Relaxed structures: Pt3Sn(111) on CaF2(111) (fluorite structure)

The metal film is strained to fit the substrate, and the learned potential PET-MAD placed it. DFT then relaxed the substrate's upper half and the film's two nearest planes, with the rest of the film rigid.

The strained film alone (36 Pt and 12 Sn atoms), relaxed in r2SCAN+rVV10:
48
Lattice="-9.5745 3.3167 0 -7.6596 -6.6334 0 0 0 28.4846" pbc="T T F"
Sn -9.221 -5.494 16.017
Sn -13.041 -1.07 16.022
Sn -7.306 0.037 16.02
Pt -6.211 -4.892 16.197
Pt -14.024 -3.964 16.198
Pt -11.231 -3.204 16.198
Pt -8.284 -2.866 16.197
Pt -5.497 -2.088 16.196
Pt -2.54 -1.751 16.196
Pt -10.054 -0.469 16.196
Pt -4.31 0.633 16.196
Pt -9.323 2.331 16.196
Pt -7.611 -5.98 18.386
Sn -12.409 -4.389 18.353
Pt -9.598 -3.851 18.393
Sn -6.666 -3.281 18.353
Pt -3.854 -2.754 18.384
Pt -14.279 -2.222 18.391
Pt -11.447 -1.559 18.382
Pt -8.529 -1.113 18.384
Pt -5.692 -0.456 18.39
Pt -2.784 -0.004 18.386
Sn -10.495 1.141 18.352
Pt -7.684 1.666 18.383
Pt -10.814 -4.941 20.607
Pt -7.942 -4.389 20.607
Pt -5.07 -3.836 20.607
Sn -15.601 -3.283 20.607
Pt -12.729 -2.73 20.607
Sn -9.857 -2.177 20.607
Pt -6.984 -1.625 20.607
Sn -4.112 -1.072 20.607
Pt -1.24 -0.519 20.607
Pt -11.772 0.034 20.607
Pt -8.899 0.587 20.607
Pt -6.027 1.139 20.607
Sn -9.218 -5.494 22.922
Pt -6.346 -4.941 22.922
Pt -14.006 -3.836 22.922
Pt -11.133 -3.283 22.922
Pt -8.261 -2.73 22.922
Pt -5.389 -2.177 22.922
Pt -2.516 -1.625 22.922
Sn -13.048 -1.072 22.922
Pt -10.176 -0.519 22.922
Sn -7.304 0.034 22.922
Pt -4.431 0.587 22.922
Pt -9.218 2.245 22.922

The substrate's slab alone (21 Ca and 42 F atoms), relaxed in r2SCAN+rVV10:
63
Lattice="-9.5745 3.3167 0 -7.6596 -6.6334 0 0 0 28.4846" pbc="T T F"
F -11.485 -4.422 5.5
F -7.655 -4.422 5.5
F -13.4 -1.105 5.5
F -9.57 -1.105 5.5
F -5.74 -1.105 5.5
F -1.91 -1.105 5.5
F -7.655 2.212 5.5
Ca -9.573 -5.53 6.313
Ca -15.318 -2.213 6.313
Ca -11.488 -2.213 6.313
Ca -7.658 -2.213 6.313
Ca -3.828 -2.213 6.313
Ca -9.573 1.104 6.313
Ca -5.743 1.104 6.313
F -13.402 -3.317 7.116
F -9.572 -3.317 7.116
F -5.742 -3.317 7.116
F -11.487 0 7.116
F -7.657 0 7.116
F -3.827 0 7.116
F -9.572 3.316 7.116
F -9.574 -5.528 8.659
F -15.319 -2.211 8.659
F -11.489 -2.211 8.659
F -7.659 -2.211 8.659
F -3.829 -2.211 8.659
F -9.574 1.105 8.659
F -5.744 1.105 8.659
Ca -13.404 -3.317 9.454
Ca -9.575 -3.317 9.454
Ca -5.745 -3.317 9.454
Ca -11.489 0 9.454
Ca -7.66 0 9.454
Ca -3.83 0 9.454
Ca 0 0 9.454
F -11.489 -4.422 10.252
F -7.66 -4.422 10.252
F -13.404 -1.105 10.252
F -9.575 -1.105 10.252
F -5.745 -1.105 10.252
F -1.915 -1.105 10.252
F -7.66 2.211 10.252
F -13.406 -3.319 11.797
F -9.576 -3.319 11.797
F -5.746 -3.319 11.797
F -11.491 -0.003 11.797
F -7.661 -0.003 11.797
F -3.831 -0.003 11.797
F -0.002 -0.003 11.797
Ca -11.494 -4.424 12.597
Ca -7.664 -4.424 12.597
Ca -13.409 -1.107 12.597
Ca -9.579 -1.107 12.597
Ca -5.749 -1.107 12.597
Ca -1.919 -1.107 12.597
Ca -7.664 2.21 12.597
F -9.578 -5.53 13.413
F -15.323 -2.214 13.413
F -11.493 -2.214 13.413
F -7.663 -2.214 13.413
F -3.833 -2.214 13.413
F -9.578 1.103 13.413
F -5.748 1.103 13.413

The strained film alone (36 Pt and 12 Sn atoms), relaxed in r2SCAN+rVV10:
48
Lattice="-9.5745 3.3167 0 -7.6596 -6.6334 0 0 0 28.4846" pbc="T T F"
Sn -9.178 -5.507 15.723
Sn -13.007 -1.084 15.723
Sn -7.263 0.021 15.723
Pt -6.314 -4.933 15.899
Pt -13.942 -3.852 15.899
Pt -11.107 -3.313 15.899
Pt -8.198 -2.747 15.899
Pt -5.363 -2.208 15.899
Pt -2.453 -1.641 15.899
Pt -10.143 -0.51 15.899
Pt -4.399 0.595 15.899
Pt -9.192 2.215 15.899
Pt -7.592 -6.057 18.087
Sn -12.369 -4.401 18.058
Pt -9.492 -3.858 18.087
Sn -6.624 -3.295 18.058
Pt -3.748 -2.753 18.087
Pt -14.276 -2.181 18.087
Pt -11.422 -1.634 18.087
Pt -8.531 -1.075 18.087
Pt -5.677 -0.529 18.087
Pt -2.787 0.031 18.087
Sn -10.454 1.127 18.058
Pt -7.577 1.67 18.087
Pt -10.771 -4.953 20.307
Pt -7.899 -4.4 20.307
Pt -5.027 -3.847 20.307
Sn -15.559 -3.294 20.307
Pt -12.686 -2.741 20.307
Sn -9.814 -2.188 20.307
Pt -6.942 -1.636 20.307
Sn -4.069 -1.083 20.307
Pt -1.197 -0.53 20.307
Pt -11.729 0.023 20.307
Pt -8.857 0.575 20.307
Pt -5.984 1.128 20.307
Sn -9.176 -5.505 22.622
Pt -6.303 -4.952 22.622
Pt -13.963 -3.847 22.622
Pt -11.091 -3.294 22.622
Pt -8.218 -2.741 22.622
Pt -5.346 -2.189 22.622
Pt -2.474 -1.636 22.622
Sn -13.005 -1.083 22.622
Pt -10.133 -0.53 22.622
Sn -7.261 0.023 22.622
Pt -4.388 0.575 22.622
Pt -9.176 2.234 22.622
